Relaxed structures: I-43m Li3NbO4(110) on P21/c Pb2O3(10-1)

2 cells of Li3NbO4(110) on 2 of Pb2O3(10-1), with [001] along [101]; the film is strained by +1.6% and −4.3% in the plane and +0.3% along its normal. The learned potential PET-MAD placed the film on the substrate, for up to three pairs of terminations. DFT then relaxed up to 6 Å on each side of the interface, with the rest of the substrate held and the rest of the film rigid, and the same atoms of each slab alone.

The interface (72 Li, 24 Nb, 180 O and 56 Pb atoms), relaxed in r2SCAN+rVV10:
332
Lattice="0 8.4903 0 -11.3174 0 0 0 0 53.76" pbc="T T F"
O -9.086 5.737 6.614
O -3.427 5.737 6.614
O -6.333 4.028 6.838
O -0.674 4.028 6.838
O -9.279 2.291 7.162
O -3.62 2.291 7.162
Pb -7.19 1.865 7.558
Pb -1.531 1.865 7.558
Pb -7.247 5.79 7.63
Pb -1.588 5.79 7.63
Pb -10.041 4.136 7.733
Pb -4.382 4.136 7.733
Pb -10.007 7.993 7.71
Pb -4.349 7.993 7.71
O -7.791 7.78 8.234
O -2.132 7.78 8.234
O -11.017 6.036 8.627
O -5.358 6.036 8.627
O -8.276 4.652 9.129
O -2.617 4.652 9.129
O -10.973 3.166 9.523
O -5.314 3.166 9.523
O -7.903 1.761 9.879
O -2.244 1.761 9.879
O -10.554 0.101 10
O -4.896 0.101 10
Pb -7.07 8.078 10.584
Pb -1.411 8.078 10.584
Pb -7.089 3.64 10.689
Pb -1.43 3.64 10.689
Pb -9.869 1.859 10.95
Pb -4.21 1.859 10.95
Pb -9.847 5.864 11.036
Pb -4.188 5.864 11.036
O -6.384 5.425 11.54
O -0.726 5.425 11.54
O -9.004 3.706 11.727
O -3.346 3.706 11.727
O -6.04 2.354 12.146
O -0.381 2.354 12.146
O -8.869 0.835 12.695
O -3.211 0.835 12.695
O -6.175 7.973 13.114
O -0.516 7.973 13.114
O -9.206 6.283 13.361
O -3.547 6.283 13.361
Pb -7.049 1.357 13.844
Pb -1.39 1.357 13.844
Pb -7.018 5.807 13.817
Pb -1.359 5.807 13.817
Pb -9.959 3.631 14.23
Pb -4.3 3.631 14.23
Pb -9.927 8.081 14.203
Pb -4.269 8.081 14.203
O -7.77 3.155 14.686
O -2.111 3.155 14.686
O -10.801 1.465 14.934
O -5.142 1.465 14.934
O -8.107 0.113 15.352
O -2.448 0.113 15.352
O -10.936 7.084 15.902
O -5.278 7.084 15.902
O -7.972 5.732 16.32
O -2.313 5.732 16.32
O -10.599 4.042 16.567
O -4.941 4.042 16.567
Pb -7.129 3.566 17.023
Pb -1.47 3.566 17.023
Pb -7.098 7.606 17.05
Pb -1.439 7.606 17.05
Pb -9.847 1.39 17.437
Pb -4.188 1.39 17.437
Pb -9.878 5.84 17.409
Pb -4.219 5.84 17.409
O -6.377 0.914 17.892
O -0.718 0.914 17.892
O -9.004 7.714 18.14
O -3.346 7.714 18.14
O -6.04 6.362 18.558
O -0.381 6.362 18.558
O -8.869 4.843 19.108
O -3.211 4.843 19.108
O -6.175 3.491 19.526
O -0.516 3.491 19.526
O -9.206 1.801 19.774
O -3.547 1.801 19.774
Pb -7.018 1.325 20.229
Pb -1.359 1.325 20.229
Pb -7.049 5.365 20.256
Pb -1.39 5.365 20.256
Pb -9.927 3.599 20.616
Pb -4.269 3.599 20.616
Pb -9.959 7.639 20.643
Pb -4.3 7.639 20.643
O -7.77 7.163 21.099
O -2.111 7.163 21.099
O -10.801 5.473 21.346
O -5.142 5.473 21.346
O -8.107 4.121 21.764
O -2.448 4.121 21.764
O -10.936 2.602 22.314
O -5.278 2.602 22.314
O -7.972 1.25 22.733
O -2.313 1.25 22.733
O -10.624 8.024 22.94
O -4.871 8.095 22.969
Pb -7.047 7.62 23.435
Pb -1.526 7.578 23.396
Pb -7.121 3.11 23.466
Pb -1.42 3.084 23.504
Pb -9.88 1.302 23.793
Pb -4.208 1.404 23.844
Pb -9.923 5.452 23.794
Pb -4.194 5.251 23.91
O -6.409 4.838 24.441
O -0.689 4.828 24.405
O -9.067 3.21 24.563
O -3.321 3.206 24.564
O -6.122 1.753 24.853
O -0.297 1.806 25.03
O -2.906 0.298 25.302
O -8.79 0.333 25.45
O -6.06 7.438 25.779
O -0.27 7.321 25.888
O -9.101 5.605 26.229
O -3.692 5.632 26.2
Pb -4.11 7.648 26.608
Pb -6.967 0.901 26.682
Pb -6.857 5.379 26.675
Pb -1.168 0.691 26.758
Pb -9.845 3.295 26.761
Pb -1.465 5.401 26.807
Pb -9.71 7.537 26.939
O -4.907 0.999 27.304
O -7.789 2.689 27.419
O -1.772 2.415 27.76
O -2.324 7.522 27.763
O -7.804 7.725 27.815
O -10.676 0.631 27.946
Pb -3.875 2.68 28.393
Li -8.01 3.124 29.276
Li -0.862 3.005 29.465
O -8.931 4.868 29.474
O -0.582 4.939 29.459
Li -7.093 7.577 29.464
Li -2.859 7.558 29.522
O -6.389 0.814 29.697
O -3.442 0.869 29.678
Nb -10.418 4.872 30.564
Nb -4.949 0.581 30.789
O -10.544 2.997 30.88
O -4.815 7.206 30.891
Li -10.494 1.034 31.017
O -2.031 2.902 30.995
Li -1.875 5.071 30.986
O -2.019 7.069 31.042
Li -2.089 0.909 31.083
Li -7.655 0.988 31.121
O -4.85 2.823 31.125
O -7.655 2.919 31.088
Li -7.723 5.089 31.063
O -10.466 6.977 31.071
O -7.626 7.04 31.093
Li -4.828 5.312 31.196
O -9.102 0.68 32.344
O -0.572 0.667 32.327
O -6.182 0.891 32.45
O -3.519 0.894 32.438
Li -9.169 2.793 32.38
Li -0.505 2.789 32.386
Nb -3.229 3.064 32.408
O -3.424 4.943 32.405
O -6.222 4.965 32.44
O -9.154 5.105 32.4
O -0.495 5.119 32.402
Nb -8.9 7.281 32.406
Nb -0.758 7.261 32.376
Nb -6.422 3.094 32.462
Li -6.216 6.953 32.494
Li -3.448 6.983 32.452
O -4.824 2.802 33.818
O -2.04 2.879 33.842
O -10.482 7.034 33.787
O -1.937 7.143 33.842
Li -10.491 0.973 33.869
O -7.609 2.889 33.886
O -10.487 3.005 33.871
Li -4.808 5.222 33.927
O -7.715 7.144 33.865
O -4.824 7.255 33.883
Li -7.75 0.832 34.042
Li -1.891 0.822 34.015
Nb -10.487 4.877 34.048
Li -2.07 5.093 34.027
Nb -4.815 0.638 34.083
Li -7.581 5.107 34.064
O -6.205 0.805 35.313
O -3.44 0.803 35.312
Li -8.952 2.864 35.318
Li -0.689 2.86 35.319
O -9.098 5.048 35.312
O -0.546 5.051 35.313
Li -6.348 7.105 35.319
Li -3.294 7.109 35.318
Li -6.35 2.86 35.445
Li -3.291 2.865 35.444
Li -8.95 7.11 35.444
Li -0.691 7.105 35.445
O -9.097 0.802 35.451
O -0.547 0.806 35.453
O -3.438 5.048 35.451
O -6.206 5.051 35.453
Nb -10.48 0.63 36.696
Li -7.563 0.841 36.739
Li -2.079 0.834 36.74
Nb -4.822 4.876 36.696
Li -7.737 5.079 36.74
Li -1.905 5.086 36.739
Li -4.817 0.957 36.877
O -7.684 2.888 36.916
O -1.962 2.889 36.917
O -4.823 3.007 36.879
Li -10.476 5.202 36.877
O -7.621 7.134 36.917
O -2.025 7.134 36.916
O -10.482 7.253 36.879
O -10.48 2.797 36.978
O -4.821 7.043 36.978
O -6.218 0.678 38.347
O -3.428 0.682 38.347
O -9.165 0.899 38.346
O -0.489 0.89 38.347
Li -6.167 2.698 38.346
Li -3.484 2.7 38.347
Nb -8.87 3.063 38.346
Nb -0.777 3.059 38.346
O -9.086 4.927 38.347
O -0.559 4.923 38.347
O -6.147 5.135 38.347
O -3.507 5.144 38.346
Li -9.143 6.945 38.347
Li -0.508 6.943 38.346
Nb -6.436 7.304 38.346
Nb -3.212 7.308 38.346
O -10.479 2.797 39.713
O -4.821 7.042 39.713
Li -4.818 0.958 39.814
O -7.685 2.889 39.776
O -1.959 2.887 39.779
O -4.823 3.009 39.813
Li -10.477 5.203 39.814
O -7.617 7.132 39.779
O -2.026 7.134 39.776
O -10.482 7.254 39.813
Nb -10.482 0.632 39.998
Li -7.563 0.838 39.955
Li -2.078 0.833 39.953
Nb -4.823 4.877 39.998
Li -7.736 5.078 39.953
Li -1.904 5.083 39.955
O -9.098 0.803 41.241
O -0.546 0.805 41.242
Li -6.348 2.86 41.249
Li -3.294 2.864 41.248
O -3.44 5.048 41.241
O -6.205 5.051 41.242
Li -8.952 7.109 41.248
Li -0.689 7.105 41.249
O -6.206 0.806 41.382
O -3.438 0.802 41.381
Li -8.95 2.865 41.373
Li -0.691 2.86 41.374
O -9.097 5.048 41.381
O -0.547 5.051 41.382
Li -6.35 7.105 41.374
Li -3.291 7.11 41.373
Nb -4.822 0.632 42.632
Li -7.737 0.848 42.647
Li -1.906 0.847 42.646
Nb -10.48 4.877 42.632
Li -7.565 5.092 42.646
Li -2.079 5.093 42.647
Li -10.478 0.968 42.784
O -7.612 2.899 42.815
O -2.031 2.896 42.815
O -10.482 3.004 42.822
Li -4.819 5.213 42.784
O -7.69 7.141 42.815
O -1.953 7.144 42.815
O -4.823 7.249 42.822
O -4.821 2.799 42.882
O -10.479 7.045 42.882
O -9.073 0.685 44.302
O -0.568 0.686 44.302
O -6.148 0.895 44.267
O -3.498 0.893 44.268
Li -9.149 2.803 44.272
Li -0.497 2.797 44.27
Nb -6.43 3.044 44.251
Nb -3.212 3.042 44.251
O -6.227 4.931 44.302
O -3.414 4.93 44.302
O -9.157 5.138 44.268
O -0.49 5.141 44.267
Li -6.156 7.042 44.27
Li -3.49 7.048 44.272
Nb -8.871 7.287 44.251
Nb -0.771 7.289 44.251
Li -10.479 1.094 45.471
Li -4.82 5.339 45.471
Li -2.086 0.846 45.628
Li -7.559 0.853 45.625
O -7.662 2.845 45.615
O -4.822 2.791 45.6
O -1.982 2.839 45.615
Li -7.745 5.091 45.628
Li -1.901 5.098 45.625
O -10.48 7.036 45.6
O -7.641 7.084 45.615
O -2.003 7.09 45.615
O -10.48 3.001 45.894
O -4.822 7.246 45.894
Nb -4.823 0.778 46.097
Nb -10.482 5.023 46.097
Li -8.826 3.122 46.964
Li -0.819 3.12 46.962
Li -6.478 7.365 46.962
Li -3.167 7.367 46.964
O -6.325 0.709 47.127
O -3.323 0.711 47.131
O -8.982 4.956 47.131
O -0.666 4.954 47.127

The strained slab of I-43m Li3NbO4(110) alone (72 Li, 24 Nb and 96 O atoms), relaxed in r2SCAN+rVV10:
192
Lattice="0 8.4903 0 -11.3174 0 0 0 0 30.72" pbc="T T F"
O -6.305 0.718 6.577
O -3.313 0.718 6.576
O -8.972 4.964 6.575
O -0.646 4.963 6.577
Li -8.811 3.124 6.717
Li -0.805 3.123 6.718
Li -6.465 7.369 6.717
Li -3.152 7.369 6.717
Nb -4.809 0.778 7.612
Nb -10.467 5.024 7.612
O -10.466 3.013 7.814
O -4.808 7.258 7.814
Li -7.56 0.855 8.071
Li -2.057 0.851 8.07
O -7.65 2.85 8.084
O -4.808 2.795 8.107
O -1.966 2.847 8.085
Li -7.716 5.097 8.07
Li -1.901 5.099 8.071
O -10.467 7.04 8.107
O -7.624 7.092 8.084
O -1.991 7.095 8.085
Li -10.466 1.094 8.219
Li -4.807 5.338 8.218
O -9.064 0.687 9.401
O -0.551 0.688 9.402
O -6.139 0.896 9.437
O -3.479 0.895 9.436
Li -9.128 2.817 9.429
Li -0.489 2.811 9.433
Nb -6.415 3.045 9.445
Nb -3.201 3.044 9.445
O -6.21 4.933 9.402
O -3.405 4.932 9.401
O -9.137 5.14 9.436
O -0.48 5.141 9.437
Li -6.147 7.055 9.43
Li -3.469 7.06 9.431
Nb -8.859 7.289 9.445
Nb -0.756 7.29 9.445
O -4.808 2.806 10.82
O -10.466 7.051 10.82
Li -10.465 0.978 10.916
O -7.595 2.906 10.887
O -2.02 2.905 10.887
O -10.467 3.015 10.88
Li -4.807 5.222 10.916
O -7.679 7.15 10.887
O -1.936 7.151 10.887
O -4.808 7.26 10.88
Nb -4.809 0.643 11.075
Li -7.728 0.85 11.051
Li -1.888 0.849 11.052
Nb -10.467 4.888 11.075
Li -7.547 5.094 11.052
Li -2.069 5.095 11.05
O -6.191 0.813 12.327
O -3.426 0.81 12.325
Li -8.938 2.871 12.332
Li -0.675 2.867 12.333
O -9.084 5.055 12.325
O -0.532 5.058 12.327
Li -6.333 7.112 12.333
Li -3.279 7.116 12.332
O -9.083 0.81 12.465
O -0.533 0.813 12.466
Li -6.335 2.867 12.459
Li -3.277 2.872 12.458
O -6.192 5.058 12.466
O -3.424 5.055 12.465
Li -8.936 7.117 12.458
Li -0.677 7.112 12.459
Nb -10.466 0.638 13.71
Nb -4.808 4.883 13.71
Li -7.549 0.848 13.753
Li -2.064 0.841 13.754
Li -7.723 5.086 13.754
Li -1.89 5.093 13.753
Li -4.803 0.964 13.891
O -7.67 2.896 13.931
O -1.948 2.896 13.931
O -4.809 3.015 13.893
Li -10.462 5.209 13.891
O -7.607 7.141 13.931
O -2.011 7.141 13.931
O -10.468 7.26 13.893
O -10.466 2.805 13.992
O -4.807 7.05 13.992
O -6.204 0.685 15.361
O -3.413 0.689 15.361
O -9.151 0.906 15.36
O -0.474 0.897 15.361
Li -6.152 2.705 15.36
Li -3.47 2.707 15.361
Nb -8.856 3.07 15.36
Nb -0.763 3.067 15.36
O -9.072 4.934 15.361
O -0.545 4.93 15.361
O -6.133 5.143 15.361
O -3.492 5.151 15.36
Li -9.128 6.952 15.361
Li -0.494 6.95 15.36
Nb -6.421 7.312 15.36
Nb -3.197 7.315 15.36
O -10.465 2.804 16.727
O -4.806 7.049 16.727
Li -4.804 0.965 16.828
O -7.67 2.897 16.791
O -1.944 2.894 16.793
O -4.809 3.016 16.827
Li -10.463 5.21 16.828
O -7.603 7.139 16.793
O -2.012 7.142 16.791
O -10.467 7.261 16.827
Nb -10.468 0.639 17.012
Li -7.548 0.845 16.969
Li -2.063 0.84 16.967
Nb -4.809 4.884 17.012
Li -7.722 5.085 16.967
Li -1.89 5.09 16.969
O -9.084 0.81 18.255
O -0.532 0.813 18.256
Li -6.333 2.867 18.263
Li -3.279 2.871 18.262
O -6.191 5.058 18.256
O -3.426 5.055 18.255
Li -8.938 7.116 18.262
Li -0.675 7.112 18.263
O -6.192 0.813 18.396
O -3.424 0.81 18.395
Li -8.936 2.872 18.387
Li -0.677 2.867 18.388
O -9.083 5.055 18.395
O -0.533 5.058 18.396
Li -6.335 7.112 18.388
Li -3.277 7.117 18.387
Nb -4.807 0.639 19.646
Nb -10.466 4.884 19.646
Li -7.723 0.855 19.661
Li -1.892 0.854 19.66
Li -7.551 5.099 19.66
Li -2.064 5.1 19.661
Li -10.463 0.975 19.798
O -7.598 2.907 19.829
O -2.017 2.903 19.828
O -10.468 3.011 19.837
Li -4.805 5.221 19.798
O -7.676 7.148 19.828
O -1.939 7.152 19.829
O -4.809 7.256 19.837
O -4.806 2.807 19.896
O -10.465 7.052 19.896
O -9.058 0.692 21.316
O -0.554 0.693 21.316
O -6.134 0.903 21.281
O -3.484 0.9 21.282
Li -9.135 2.81 21.285
Li -0.483 2.804 21.284
Nb -3.198 3.05 21.265
Nb -6.415 3.051 21.265
O -6.213 4.938 21.316
O -3.4 4.937 21.316
O -9.143 5.145 21.282
O -0.475 5.148 21.281
Li -6.141 7.049 21.284
Li -3.476 7.055 21.285
Nb -8.857 7.295 21.265
Nb -0.757 7.296 21.265
Li -10.464 1.101 22.485
Li -4.806 5.346 22.485
Li -7.545 0.86 22.639
Li -2.072 0.854 22.642
O -4.807 2.798 22.614
O -1.968 2.846 22.629
O -7.648 2.853 22.629
Li -7.73 5.099 22.642
Li -1.887 5.105 22.639
O -10.466 7.043 22.614
O -7.627 7.091 22.629
O -1.989 7.098 22.629
O -10.466 3.008 22.908
O -4.808 7.253 22.908
Nb -4.809 0.785 23.111
Nb -10.467 5.03 23.111
Li -8.811 3.13 23.978
Li -0.805 3.127 23.976
Li -6.463 7.372 23.976
Li -3.153 7.375 23.978
O -6.311 0.716 24.141
O -3.309 0.718 24.145
O -8.968 4.963 24.145
O -0.652 4.962 24.141

The interface (72 Li, 24 Nb, 180 O and 56 Pb atoms), relaxed in r2SCAN+rVV10:
332
Lattice="0 8.4903 0 -11.3174 0 0 0 0 53.76" pbc="T T F"
O -9.086 5.737 6.733
O -3.427 5.737 6.733
O -6.333 4.028 6.958
O -0.674 4.028 6.958
O -9.279 2.291 7.282
O -3.62 2.291 7.282
Pb -7.19 1.865 7.678
Pb -1.531 1.865 7.678
Pb -7.247 5.79 7.75
Pb -1.588 5.79 7.75
Pb -10.007 7.993 7.83
Pb -4.349 7.993 7.83
Pb -10.041 4.136 7.853
Pb -4.382 4.136 7.853
O -7.791 7.78 8.354
O -2.132 7.78 8.354
O -11.017 6.036 8.747
O -5.358 6.036 8.747
O -8.276 4.652 9.249
O -2.617 4.652 9.249
O -10.973 3.166 9.642
O -5.314 3.166 9.642
O -7.903 1.761 9.999
O -2.244 1.761 9.999
O -10.554 0.101 10.12
O -4.896 0.101 10.12
Pb -7.07 8.078 10.704
Pb -1.411 8.078 10.704
Pb -7.089 3.64 10.809
Pb -1.43 3.64 10.809
Pb -9.869 1.859 11.07
Pb -4.21 1.859 11.07
Pb -9.847 5.864 11.155
Pb -4.188 5.864 11.155
O -6.384 5.425 11.66
O -0.726 5.425 11.66
O -9.004 3.706 11.847
O -3.346 3.706 11.847
O -6.04 2.354 12.265
O -0.381 2.354 12.265
O -8.869 0.835 12.815
O -3.211 0.835 12.815
O -6.175 7.973 13.233
O -0.516 7.973 13.233
O -9.206 6.283 13.481
O -3.547 6.283 13.481
Pb -7.018 5.807 13.937
Pb -1.359 5.807 13.937
Pb -7.049 1.357 13.964
Pb -1.39 1.357 13.964
Pb -9.959 3.631 14.35
Pb -4.3 3.631 14.35
Pb -9.927 8.081 14.323
Pb -4.269 8.081 14.323
O -7.77 3.155 14.806
O -2.111 3.155 14.806
O -10.801 1.465 15.053
O -5.142 1.465 15.053
O -8.107 0.113 15.471
O -2.448 0.113 15.471
O -10.936 7.084 16.021
O -5.278 7.084 16.021
O -7.972 5.732 16.44
O -2.313 5.732 16.44
O -10.599 4.042 16.687
O -4.941 4.042 16.687
Pb -7.129 3.566 17.143
Pb -1.47 3.566 17.143
Pb -7.098 7.606 17.17
Pb -1.439 7.606 17.17
Pb -9.878 5.84 17.529
Pb -4.219 5.84 17.529
Pb -9.847 1.39 17.556
Pb -4.188 1.39 17.556
O -6.377 0.914 18.012
O -0.718 0.914 18.012
O -9.004 7.714 18.259
O -3.346 7.714 18.259
O -6.04 6.362 18.678
O -0.381 6.362 18.678
O -8.869 4.843 19.227
O -3.211 4.843 19.227
O -6.175 3.491 19.646
O -0.516 3.491 19.646
O -9.206 1.801 19.893
O -3.547 1.801 19.893
Pb -7.018 1.325 20.349
Pb -1.359 1.325 20.349
Pb -7.049 5.365 20.376
Pb -1.39 5.365 20.376
Pb -9.927 3.599 20.735
Pb -4.269 3.599 20.735
Pb -9.959 7.639 20.762
Pb -4.3 7.639 20.762
O -7.77 7.163 21.218
O -2.111 7.163 21.218
O -10.801 5.473 21.465
O -5.142 5.473 21.465
O -8.107 4.121 21.884
O -2.448 4.121 21.884
O -10.936 2.602 22.434
O -5.278 2.602 22.434
O -7.972 1.25 22.852
O -2.313 1.25 22.852
O -10.62 8.096 23.041
O -4.959 7.987 23.053
Pb -7.173 7.608 23.513
Pb -7.083 3.09 23.643
Pb -1.471 3.127 23.57
Pb -1.443 7.558 23.574
Pb -4.221 1.282 23.892
Pb -9.869 1.369 23.903
Pb -9.873 5.328 23.983
Pb -4.226 5.466 24.074
O -0.766 4.87 24.529
O -9.04 3.253 24.567
O -3.423 3.206 24.678
O -6.372 4.844 24.657
O -5.99 1.745 25.038
O -0.343 1.932 25.048
O -8.749 0.281 25.448
O -3.131 0.302 25.513
O -0.431 7.505 25.929
O -9.169 5.718 26.294
O -6.015 7.361 26.259
O -3.455 5.797 26.412
Pb -1.372 1.047 26.671
Pb -7.031 5.336 26.801
Pb -1.278 5.252 26.821
Pb -6.953 0.764 26.874
Pb -4.312 3.067 26.903
Pb -9.877 7.649 26.868
O -7.724 2.675 27.056
Pb -4.002 7.655 27.298
O -2.147 2.936 27.378
Pb -9.819 3.061 27.449
O -10.792 0.919 27.829
O -4.993 0.984 27.761
O -8.246 7.972 28.174
O -2.239 8.447 28.179
Li -0.526 0.233 29.39
O -3.652 6.565 29.354
Li -9.171 0.559 29.469
O -9.205 2.464 29.544
O -0.611 6.751 29.509
O -6.285 2.705 29.555
Li -3.489 4.726 29.554
Li -6.252 4.557 29.674
Nb -2.122 6.941 30.501
Nb -7.723 2.705 30.656
Li -4.941 2.194 30.784
O -2.068 0.26 30.899
O -10.581 0.426 30.877
Li -10.53 2.532 30.93
O -7.727 4.59 30.872
O -4.906 4.714 30.866
O -2.19 4.71 30.912
Li -10.66 6.556 30.896
Li -4.878 6.792 30.907
O -4.968 0.319 30.987
O -7.833 0.507 30.992
Li -2.143 2.171 31.037
O -10.613 4.606 30.965
Li -7.845 6.521 31.032
O -3.574 2.579 32.24
Nb -9.429 0.235 32.337
Nb -6.222 0.212 32.303
Li -3.512 0.456 32.315
Li -0.799 0.537 32.344
O -9.149 2.407 32.345
O -6.474 2.366 32.338
O -0.768 2.58 32.267
Nb -3.763 4.462 32.333
Nb -0.558 4.475 32.26
Li -9.172 4.769 32.318
O -3.471 6.636 32.278
O -0.855 6.6 32.271
O -9.238 6.84 32.288
O -6.435 6.819 32.293
Li -6.469 4.85 32.383
O -10.649 0.389 33.741
O -7.863 0.472 33.709
O -4.984 4.631 33.73
O -2.214 4.711 33.677
O -2.176 0.256 33.784
O -5.061 0.363 33.774
Li -2.167 2.301 33.784
O -7.836 4.516 33.792
O -10.736 4.622 33.75
Li -7.846 6.562 33.802
Li -4.936 2.393 33.916
Li -10.766 2.467 33.92
Li -10.582 6.65 33.924
Li -5.109 6.705 33.942
Nb -2.187 6.878 33.947
Nb -7.849 2.641 33.968
Li -3.715 0.405 35.21
Li -0.661 0.409 35.211
O -9.227 2.466 35.203
O -6.462 2.463 35.205
Li -9.373 4.65 35.21
Li -6.319 4.654 35.211
O -3.569 6.711 35.203
O -0.803 6.708 35.205
Li -9.376 0.404 35.336
Li -6.317 0.408 35.337
O -3.57 2.466 35.343
O -0.802 2.463 35.344
Li -3.717 4.649 35.336
Li -0.659 4.654 35.337
O -9.229 6.711 35.343
O -6.461 6.708 35.344
Li -10.588 2.435 36.632
Li -5.104 2.428 36.631
Nb -2.187 2.638 36.587
Li -10.763 6.673 36.631
Li -4.93 6.68 36.632
Nb -7.845 6.883 36.587
O -7.844 0.261 36.771
O -10.705 0.38 36.809
O -4.983 0.38 36.808
Li -7.85 2.312 36.769
O -2.185 4.506 36.771
O -10.642 4.625 36.808
O -5.046 4.625 36.809
Li -2.191 6.557 36.769
O -2.187 0.471 36.87
O -7.846 4.716 36.87
Nb -3.797 0.206 38.238
Nb -0.573 0.209 38.237
Li -9.183 0.569 38.239
Li -6.5 0.571 38.238
O -3.502 2.37 38.238
O -0.861 2.378 38.239
O -9.24 2.587 38.239
O -6.449 2.591 38.239
Nb -9.456 4.451 38.238
Nb -6.231 4.454 38.237
Li -3.524 4.814 38.239
Li -0.842 4.816 38.238
O -9.16 6.615 38.238
O -6.52 6.624 38.239
O -3.581 6.832 38.239
O -0.79 6.836 38.239
O -2.188 0.471 39.605
O -7.847 4.717 39.605
O -7.844 0.26 39.705
O -10.708 0.381 39.67
O -4.982 0.379 39.668
Li -7.849 2.311 39.706
O -2.185 4.505 39.705
O -10.641 4.625 39.668
O -5.05 4.627 39.67
Li -2.19 6.556 39.706
Li -10.589 2.436 39.845
Li -5.104 2.431 39.847
Li -10.763 6.676 39.847
Li -4.931 6.681 39.845
Nb -2.185 2.637 39.889
Nb -7.844 6.882 39.889
Li -9.373 0.405 41.14
Li -6.319 0.409 41.141
O -3.569 2.466 41.133
O -0.803 2.463 41.134
Li -3.715 4.65 41.14
Li -0.661 4.654 41.141
O -9.227 6.711 41.133
O -6.462 6.708 41.134
Li -3.717 0.404 41.265
Li -0.659 0.408 41.266
O -9.229 2.466 41.273
O -6.461 2.463 41.274
Li -9.376 4.649 41.265
Li -6.317 4.654 41.266
O -3.57 6.711 41.273
O -0.802 6.708 41.274
Li -10.767 2.466 42.541
Nb -7.847 2.641 42.522
Li -5.108 6.711 42.541
Nb -2.188 6.886 42.522
Li -4.933 2.381 42.551
Li -10.591 6.627 42.551
O -2.179 0.266 42.696
O -10.658 0.389 42.731
O -5.066 0.361 42.7
Li -2.181 2.308 42.665
O -7.838 4.511 42.696
O -10.725 4.606 42.7
O -5 4.634 42.731
Li -7.84 6.553 42.665
O -7.874 0.467 42.777
O -2.215 4.712 42.777
Nb -9.432 0.23 44.116
Li -0.814 0.566 44.121
Nb -3.773 4.475 44.116
Li -6.472 4.811 44.121
Nb -6.214 0.214 44.18
Li -3.503 0.489 44.175
O -6.498 2.343 44.169
O -9.134 2.389 44.163
O -3.599 2.587 44.177
O -0.757 2.57 44.179
Nb -0.555 4.459 44.18
Li -9.161 4.734 44.175
O -3.475 6.634 44.163
O -0.84 6.588 44.169
O -9.258 6.832 44.177
O -6.415 6.815 44.179
Li -2.181 2.207 45.328
Li -7.84 6.452 45.328
O -7.837 0.424 45.535
O -4.962 0.355 45.49
O -10.621 4.6 45.49
O -2.178 4.669 45.535
O -2.077 0.332 45.65
O -10.559 0.447 45.608
Li -5.037 2.282 45.593
Li -10.482 2.595 45.599
O -7.736 4.577 45.65
O -4.901 4.692 45.608
Li -10.695 6.527 45.593
Li -4.823 6.84 45.599
Nb -7.771 2.683 45.928
Nb -2.112 6.928 45.928
Li -0.579 0.278 46.821
Li -6.237 4.524 46.821
Li -9.151 0.551 46.883
Li -3.492 4.797 46.883
O -9.188 2.352 47.032
O -6.283 2.679 46.988
O -3.53 6.597 47.032
O -0.625 6.925 46.988
